Relaxed structures from a DFT study of the etch step (*Si)2(*SiH)SiH + H(g) → (*Si)2SiH2 + *SiH• (H• breaking the Si-Si dimer bond) on Si(100)-(2×1), with one H on each dimer atom

They can include metastable forms and reference structures, such as a clean host or a free molecule. Learned potentials proposed many of the starting structures, and made any amorphous part.

A slab (H25Si56, net moment 1 μB), relaxed in r2SCAN+rVV10 with the first 32 atoms held:
81
Lattice="10.8715 0 0 0 10.8715 0 0 0 22.5" pbc="T T F"
H 0.806 0.806 6.005
H 6.239 0.804 6
H 1.912 1.912 6.005
H 7.35 1.914 6
H 3.524 3.524 6.005
H 8.957 3.522 6
H 4.63 4.63 6.005
H 10.068 4.632 6
H 0.804 6.239 6
H 6.242 6.242 6.005
H 7.348 7.348 6.005
H 1.914 7.35 6
H 3.522 8.957 6
H 8.959 8.959 6.005
H 4.632 10.068 6
H 10.066 10.066 6.005
Si 0 0 6.928
Si 5.436 0 6.928
Si 2.718 2.718 6.928
Si 8.154 2.718 6.928
Si 0 5.436 6.928
Si 5.436 5.436 6.928
Si 2.718 8.154 6.928
Si 8.154 8.154 6.928
Si 4.077 1.359 8.287
Si 9.513 1.359 8.287
Si 1.359 4.077 8.287
Si 6.795 4.077 8.287
Si 4.077 6.795 8.287
Si 9.513 6.795 8.287
Si 1.359 9.513 8.287
Si 6.795 9.513 8.287
Si 8.126 0.021 9.64
Si 5.459 2.691 9.643
Si 10.866 2.733 9.637
Si 8.17 5.415 9.642
Si 2.693 5.456 9.64
Si 0.024 8.128 9.642
Si 5.407 8.19 9.651
Si 2.743 10.851 9.651
Si 1.371 1.361 10.936
Si 4.064 4.064 10.912
Si 6.779 6.792 10.919
Si 9.503 9.506 10.91
Si 6.793 1.355 11.084
Si 9.528 4.076 11.052
Si 1.362 6.792 11.081
Si 4.08 9.534 11.11
Si 5.413 5.416 12.228
Si 8.139 8.152 12.232
Si 10.868 10.858 12.221
Si 2.723 2.73 12.268
Si 8.193 2.702 12.442
Si 5.44 0.033 12.534
Si 10.855 5.437 12.469
Si 2.725 8.142 12.486
Si 6.82 4.195 13.609
Si 9.588 1.264 13.715
Si 1.397 4.008 13.726
Si 4.152 6.693 13.735
Si 9.429 6.872 13.717
Si 6.866 9.428 13.739
Si 1.266 9.563 13.705
Si 3.993 1.474 13.798
Si 2.179 0.47 14.92
Si 0.494 2.194 14.939
Si 7.652 5.928 14.938
Si 5.945 7.623 14.949
Si 10.361 8.65 14.94
Si 8.661 10.353 14.947
Si 3.092 5.017 15.004
Si 4.379 3.077 15.529
H 5.747 3.295 16.073
H 2.541 0.083 16.315
H 0.111 2.564 16.334
H 8.033 5.515 16.321
H 2.558 5.567 16.287
H 5.57 7.991 16.347
H 10.748 8.268 16.331
H 8.292 10.741 16.34
H 3.603 2.512 16.682

A slab (H25Si56, net moment 1 μB), relaxed in r2SCAN+rVV10 with the first 32 atoms held:
81
Lattice="10.8715 0 0 0 10.8715 0 0 0 25" pbc="T T F"
H 0.806 0.806 6.006
H 6.239 0.804 6
H 1.912 1.912 6.006
H 7.35 1.914 6
H 3.524 3.524 6.006
H 8.957 3.522 6
H 4.63 4.63 6.006
H 10.068 4.632 6
H 0.804 6.239 6
H 6.242 6.242 6.006
H 7.348 7.348 6.006
H 1.914 7.35 6
H 3.522 8.957 6
H 8.959 8.959 6.006
H 4.632 10.068 6
H 10.066 10.066 6.006
Si 0 0 6.928
Si 5.436 0 6.928
Si 2.718 2.718 6.928
Si 8.154 2.718 6.928
Si 0 5.436 6.928
Si 5.436 5.436 6.928
Si 2.718 8.154 6.928
Si 8.154 8.154 6.928
Si 4.077 1.359 8.287
Si 9.513 1.359 8.287
Si 1.359 4.077 8.287
Si 6.795 4.077 8.287
Si 4.077 6.795 8.287
Si 9.513 6.795 8.287
Si 1.359 9.513 8.287
Si 6.795 9.513 8.287
Si 8.13 0.024 9.643
Si 5.461 2.693 9.645
Si 10.866 2.735 9.642
Si 8.161 5.419 9.644
Si 2.692 5.462 9.645
Si 0.023 8.131 9.642
Si 5.419 8.16 9.642
Si 2.735 10.865 9.644
Si 4.077 4.077 10.916
Si 9.512 9.513 10.915
Si 1.382 1.383 10.957
Si 9.517 4.079 11.044
Si 6.771 6.772 10.957
Si 4.075 9.509 11.044
Si 6.795 1.359 11.087
Si 1.356 6.797 11.086
Si 0.003 0.004 12.232
Si 8.15 8.151 12.232
Si 2.753 2.757 12.291
Si 5.397 5.401 12.291
Si 8.185 2.724 12.453
Si 10.847 5.429 12.458
Si 2.725 8.179 12.458
Si 5.429 10.84 12.453
Si 9.592 1.286 13.719
Si 4.017 1.389 13.726
Si 1.4 4.028 13.735
Si 6.764 4.136 13.726
Si 4.125 6.753 13.735
Si 9.434 6.871 13.721
Si 6.868 9.433 13.719
Si 1.282 9.591 13.721
Si 0.503 2.213 14.949
Si 5.94 7.651 14.948
Si 10.358 8.667 14.936
Si 8.655 10.37 14.932
Si 2.205 0.503 14.95
Si 5.415 2.738 14.997
Si 7.65 5.948 14.95
Si 2.661 5.492 15.072
H 1.704 6.45 15.704
H 6.175 1.979 16.038
H 3.372 4.78 16.172
H 2.577 0.122 16.345
H 0.12 2.577 16.345
H 8.03 5.576 16.345
H 5.576 8.034 16.344
H 10.724 8.3 16.335
H 8.282 10.744 16.328

A slab (H25Si56, net moment 1 μB), relaxed in r2SCAN+rVV10 with the first 32 atoms held:
81
Lattice="10.8715 0 0 0 10.8715 0 0 0 25" pbc="T T F"
H 0.806 0.806 6.005
H 6.239 0.804 6
H 1.912 1.912 6.005
H 7.35 1.914 6
H 3.524 3.524 6.005
H 8.957 3.522 6
H 4.63 4.63 6.005
H 10.068 4.632 6
H 0.804 6.239 6
H 6.242 6.242 6.005
H 7.348 7.348 6.005
H 1.914 7.35 6
H 3.522 8.957 6
H 8.959 8.959 6.005
H 4.632 10.068 6
H 10.066 10.066 6.005
Si 0 0 6.928
Si 5.436 0 6.928
Si 2.718 2.718 6.928
Si 8.154 2.718 6.928
Si 0 5.436 6.928
Si 5.436 5.436 6.928
Si 2.718 8.154 6.928
Si 8.154 8.154 6.928
Si 4.077 1.359 8.287
Si 9.513 1.359 8.287
Si 1.359 4.077 8.287
Si 6.795 4.077 8.287
Si 4.077 6.795 8.287
Si 9.513 6.795 8.287
Si 1.359 9.513 8.287
Si 6.795 9.513 8.287
Si 8.132 0.022 9.642
Si 5.462 2.692 9.645
Si 10.864 2.735 9.644
Si 8.158 5.42 9.642
Si 2.693 5.46 9.645
Si 0.025 8.129 9.643
Si 5.418 8.161 9.644
Si 2.734 10.867 9.642
Si 4.077 4.076 10.916
Si 9.514 9.511 10.915
Si 1.383 1.383 10.957
Si 9.508 4.076 11.043
Si 6.771 6.771 10.957
Si 4.078 9.517 11.043
Si 6.798 1.356 11.085
Si 1.359 6.795 11.087
Si 0.004 0.002 12.232
Si 8.152 8.149 12.232
Si 2.758 2.753 12.292
Si 5.401 5.396 12.292
Si 8.18 2.724 12.457
Si 10.841 5.427 12.453
Si 2.727 8.184 12.453
Si 5.43 10.845 12.457
Si 9.592 1.282 13.72
Si 4.03 1.399 13.735
Si 1.391 4.018 13.727
Si 6.754 4.123 13.735
Si 4.135 6.762 13.727
Si 9.434 6.866 13.719
Si 6.872 9.433 13.72
Si 1.287 9.591 13.719
Si 2.214 0.502 14.948
Si 0.505 2.205 14.95
Si 7.651 5.94 14.948
Si 5.948 7.649 14.95
Si 10.37 8.655 14.932
Si 8.666 10.359 14.934
Si 2.716 5.438 15.003
Si 5.481 2.673 15.074
H 6.426 1.728 15.743
H 1.898 6.255 15.954
H 4.747 3.406 16.144
H 2.579 0.119 16.344
H 0.123 2.576 16.345
H 8.035 5.575 16.344
H 5.578 8.03 16.345
H 10.741 8.284 16.329
H 8.299 10.726 16.333
